Relaxed structures: P63/mmc MoTe2(0001) on R-3m BaTiF6(11-20)

8 cells of MoTe2(0001) on 3 of BaTiF6(11-20), with [11-20] along [0001]; the film is strained by +3.6% and +1.2% in the plane and −1.4% along its normal. The learned potential PET-MAD placed the film on the substrate, for up to three pairs of terminations. DFT then relaxed up to 6 Å on each side of the interface, with the rest of the substrate held and the rest of the film rigid, and the same atoms of each slab alone.

The interface (15 Ba, 90 F, 32 Mo, 64 Te and 15 Ti atoms), relaxed in r2SCAN+rVV10:
216
Lattice="3.5257 6.2508 0 -11.082 6.2508 0 0 0 60.48" pbc="T T F"
F 0.609 2.34 7.935
F -6.825 3.907 7.927
F -1.955 3.907 7.927
F -5.604 8.591 7.935
F -0.735 8.591 7.935
F -8.168 10.158 7.927
F -2.24 1.442 9.134
Ti -3.104 3.125 9.122
F -3.97 4.807 9.139
F 0.899 4.808 9.139
F -8.453 7.693 9.134
F -3.584 7.693 9.134
Ti -9.317 9.376 9.122
Ti -4.447 9.376 9.122
F -5.314 11.058 9.139
Ba -11.08 6.251 9.337
Ba -6.211 6.252 9.337
Ba -1.342 6.252 9.337
F -4.253 2.492 10.502
F 0.617 2.492 10.502
F -1.95 3.761 10.496
F -5.596 8.743 10.502
F -8.163 10.012 10.496
F -3.294 10.012 10.496
F -9.845 5.633 11.643
F -4.976 5.633 11.643
F -0.107 5.633 11.643
F -7.453 6.868 11.64
F -2.584 6.868 11.64
F 2.286 6.868 11.64
Ba -5.541 3.125 12.93
Ba -0.672 3.125 12.93
F -7.902 4.532 12.93
F -3.033 4.532 12.93
F 1.837 4.532 12.93
Ti -8.647 6.251 12.93
Ti -3.778 6.251 12.93
Ti 1.091 6.251 12.93
F -9.393 7.97 12.93
F -4.524 7.97 12.93
F 0.346 7.97 12.93
Ba -6.885 9.376 12.93
F -9.854 5.633 14.224
F -4.984 5.633 14.224
F -0.115 5.633 14.224
F -7.441 6.869 14.224
F -2.572 6.869 14.224
F 2.297 6.869 14.224
F -4.313 2.507 15.309
F 0.557 2.507 15.309
F -1.9 3.744 15.309
F -5.656 8.758 15.309
F -8.113 9.994 15.309
F -3.244 9.994 15.309
Ba 0 0 16.603
F -2.361 1.406 16.603
Ti -3.106 3.125 16.603
Ti 1.763 3.125 16.603
F -3.852 4.844 16.603
F 1.017 4.844 16.603
Ba -6.213 6.251 16.603
Ba -1.343 6.251 16.603
F -8.574 7.657 16.603
F -3.704 7.657 16.603
Ti -4.45 9.376 16.603
F -5.195 11.095 16.603
F -4.313 2.507 17.897
F 0.557 2.507 17.897
F -1.9 3.744 17.897
F -5.656 8.758 17.897
F -8.113 9.994 17.897
F -3.244 9.994 17.897
F -9.854 5.633 18.982
F -4.984 5.633 18.982
F -0.115 5.633 18.982
F -7.441 6.869 18.982
F -2.572 6.869 18.982
F 2.297 6.869 18.982
F 1.838 4.534 20.236
Ba -0.678 3.123 20.326
F -7.896 4.54 20.263
F -3.037 4.533 20.258
Ti -8.643 6.248 20.254
Ti -3.776 6.244 20.255
Ti 1.097 6.241 20.254
F 0.343 7.947 20.279
F -9.4 7.951 20.283
F -4.522 7.955 20.288
Ba -6.879 9.376 20.328
Ba -2.016 9.371 20.332
F -9.82 5.622 21.578
F -4.965 5.626 21.57
F -0.084 5.607 21.574
F -7.44 6.872 21.558
F -2.566 6.85 21.557
F 2.302 6.859 21.558
F -8.206 10.052 22.612
F -4.278 2.458 22.695
F 0.592 2.534 22.706
F -2 3.773 22.68
F -5.62 8.772 22.733
F -3.306 10.028 22.689
Ba -1.346 6.232 23.86
Ba -11.041 6.295 23.861
Ba -6.216 6.27 23.872
F -2.223 1.464 24.05
F -8.482 7.71 24.028
F -3.587 7.689 24.026
Ti -9.29 9.424 24.036
Ti -3.134 3.114 24.059
F -4.013 4.784 24.064
F 0.965 4.869 24.099
Ti -4.424 9.383 24.083
F -5.259 11.083 24.108
F -8.001 10.155 25.122
F -6.741 3.876 25.248
F -1.967 3.916 25.227
F 0.642 2.465 25.274
F -5.562 8.598 25.291
F -0.748 8.552 25.253
Te -4.692 3.998 28.179
Te -1.019 3.983 28.221
Te -10.251 7.094 28.226
Te -6.611 7.102 28.203
Te -2.931 7.111 28.176
Te 0.73 7.107 28.198
Te -8.496 10.233 28.24
Te -4.85 10.246 28.206
Mo -4.749 6.077 29.948
Mo -2.987 9.207 29.938
Mo 0.787 2.936 29.994
Mo -2.861 2.955 29.953
Mo -8.411 6.065 29.982
Mo -1.094 6.082 29.96
Mo 2.545 6.071 29.993
Mo -6.645 9.193 29.972
Te -4.703 3.992 31.709
Te -1.059 3.996 31.732
Te -6.582 7.101 31.729
Te -2.939 7.122 31.708
Te 0.703 7.126 31.732
Te -4.819 10.222 31.729
Te -10.244 7.099 31.755
Te -8.478 10.228 31.752
Te -2.886 2.962 35.148
Te 0.766 2.962 35.148
Te -8.427 6.088 35.148
Te -4.775 6.088 35.148
Te -1.123 6.088 35.148
Te 2.529 6.088 35.148
Te -6.664 9.213 35.148
Te -3.012 9.213 35.148
Mo -4.727 4.001 36.918
Mo -1.076 4.001 36.918
Mo -10.268 7.126 36.918
Mo -6.617 7.126 36.918
Mo -2.965 7.126 36.918
Mo 0.687 7.126 36.918
Mo -8.506 10.252 36.918
Mo -4.854 10.252 36.918
Te -2.886 2.962 38.687
Te 0.765 2.962 38.687
Te -8.427 6.087 38.687
Te -4.776 6.087 38.687
Te -1.124 6.087 38.687
Te 2.528 6.087 38.687
Te -6.665 9.213 38.687
Te -3.013 9.213 38.687
Te -4.73 4.003 42.177
Te -1.078 4.003 42.177
Te -10.271 7.128 42.177
Te -6.619 7.128 42.177
Te -2.967 7.128 42.177
Te 0.685 7.128 42.177
Te -8.508 10.254 42.177
Te -4.856 10.254 42.177
Mo -2.889 2.964 43.947
Mo 0.763 2.964 43.947
Mo -8.43 6.09 43.947
Mo -4.778 6.09 43.947
Mo -1.126 6.09 43.947
Mo 2.526 6.09 43.947
Mo -6.667 9.215 43.947
Mo -3.015 9.215 43.947
Te -4.73 4.002 45.716
Te -1.078 4.002 45.716
Te -10.271 7.128 45.716
Te -6.619 7.128 45.716
Te -2.967 7.128 45.716
Te 0.685 7.128 45.716
Te -8.508 10.253 45.716
Te -4.856 10.253 45.716
Te -2.918 2.98 49.092
Te 0.734 2.98 49.092
Te -8.459 6.105 49.092
Te -4.807 6.105 49.092
Te -1.155 6.105 49.092
Te 2.497 6.105 49.092
Te -6.696 9.231 49.092
Te -3.044 9.231 49.092
Mo -4.759 4.019 50.859
Mo -1.107 4.019 50.859
Mo -10.3 7.144 50.859
Mo -6.648 7.144 50.859
Mo -2.997 7.144 50.859
Mo 0.656 7.144 50.859
Mo -8.537 10.27 50.859
Mo -4.886 10.27 50.859
Te -2.918 2.98 52.624
Te 0.734 2.98 52.624
Te -8.459 6.105 52.624
Te -4.807 6.105 52.624
Te -1.155 6.105 52.624
Te 2.496 6.105 52.624
Te -6.697 9.23 52.624
Te -3.045 9.23 52.624

The strained slab of P63/mmc MoTe2(0001) alone (32 Mo and 64 Te atoms), relaxed in r2SCAN+rVV10:
96
Lattice="3.5257 6.2508 0 -11.082 6.2508 0 0 0 38.4" pbc="T T F"
Te -4.7 4.018 6.971
Te -1.049 4.018 6.97
Te -10.241 7.144 6.971
Te -6.589 7.143 6.971
Te -2.937 7.144 6.971
Te 0.714 7.144 6.97
Te -8.479 10.269 6.971
Te -4.827 10.269 6.971
Mo -2.863 2.982 8.731
Mo 0.789 2.982 8.731
Mo -8.404 6.107 8.732
Mo -4.752 6.107 8.732
Mo -1.1 6.107 8.731
Mo 2.552 6.107 8.731
Mo -6.641 9.233 8.732
Mo -2.989 9.232 8.732
Te -4.701 4.019 10.494
Te -1.049 4.019 10.494
Te -10.242 7.144 10.494
Te -6.59 7.144 10.494
Te -2.938 7.144 10.494
Te 0.714 7.144 10.494
Te -8.479 10.27 10.494
Te -4.827 10.269 10.494
Te -2.888 2.994 13.917
Te 0.764 2.994 13.917
Te -8.429 6.12 13.917
Te -4.777 6.12 13.917
Te -1.125 6.12 13.917
Te 2.527 6.12 13.917
Te -6.666 9.245 13.917
Te -3.014 9.245 13.917
Mo -4.729 4.033 15.687
Mo -1.077 4.033 15.687
Mo -10.27 7.158 15.687
Mo -6.618 7.158 15.687
Mo -2.966 7.158 15.687
Mo 0.686 7.159 15.687
Mo -8.507 10.284 15.687
Mo -4.855 10.284 15.687
Te -2.888 2.994 17.456
Te 0.764 2.994 17.456
Te -8.429 6.12 17.456
Te -4.777 6.12 17.456
Te -1.125 6.12 17.456
Te 2.527 6.12 17.456
Te -6.666 9.245 17.456
Te -3.014 9.245 17.456
Te -4.732 4.035 20.946
Te -1.08 4.035 20.946
Te -10.273 7.161 20.946
Te -6.621 7.161 20.946
Te -2.969 7.161 20.946
Te 0.683 7.161 20.946
Te -8.51 10.286 20.946
Te -4.858 10.286 20.946
Mo -2.891 2.997 22.716
Mo 0.761 2.997 22.716
Mo -8.431 6.122 22.716
Mo -4.779 6.122 22.716
Mo -1.128 6.122 22.716
Mo 2.524 6.122 22.716
Mo -6.669 9.247 22.716
Mo -3.017 9.247 22.716
Te -4.732 4.035 24.486
Te -1.08 4.035 24.486
Te -10.273 7.16 24.486
Te -6.621 7.16 24.486
Te -2.969 7.16 24.486
Te 0.683 7.16 24.486
Te -8.51 10.285 24.486
Te -4.858 10.285 24.486
Te -2.92 3.012 27.861
Te 0.732 3.012 27.861
Te -8.461 6.138 27.861
Te -4.809 6.137 27.861
Te -1.157 6.138 27.861
Te 2.495 6.138 27.861
Te -6.698 9.263 27.861
Te -3.046 9.263 27.861
Mo -4.761 4.051 29.628
Mo -1.109 4.051 29.628
Mo -10.302 7.176 29.628
Mo -6.65 7.176 29.628
Mo -2.998 7.176 29.628
Mo 0.654 7.176 29.628
Mo -8.539 10.302 29.628
Mo -4.887 10.302 29.628
Te -2.92 3.012 31.393
Te 0.732 3.012 31.393
Te -8.461 6.138 31.393
Te -4.809 6.138 31.393
Te -1.157 6.137 31.393
Te 2.495 6.137 31.393
Te -6.698 9.263 31.393
Te -3.046 9.263 31.393
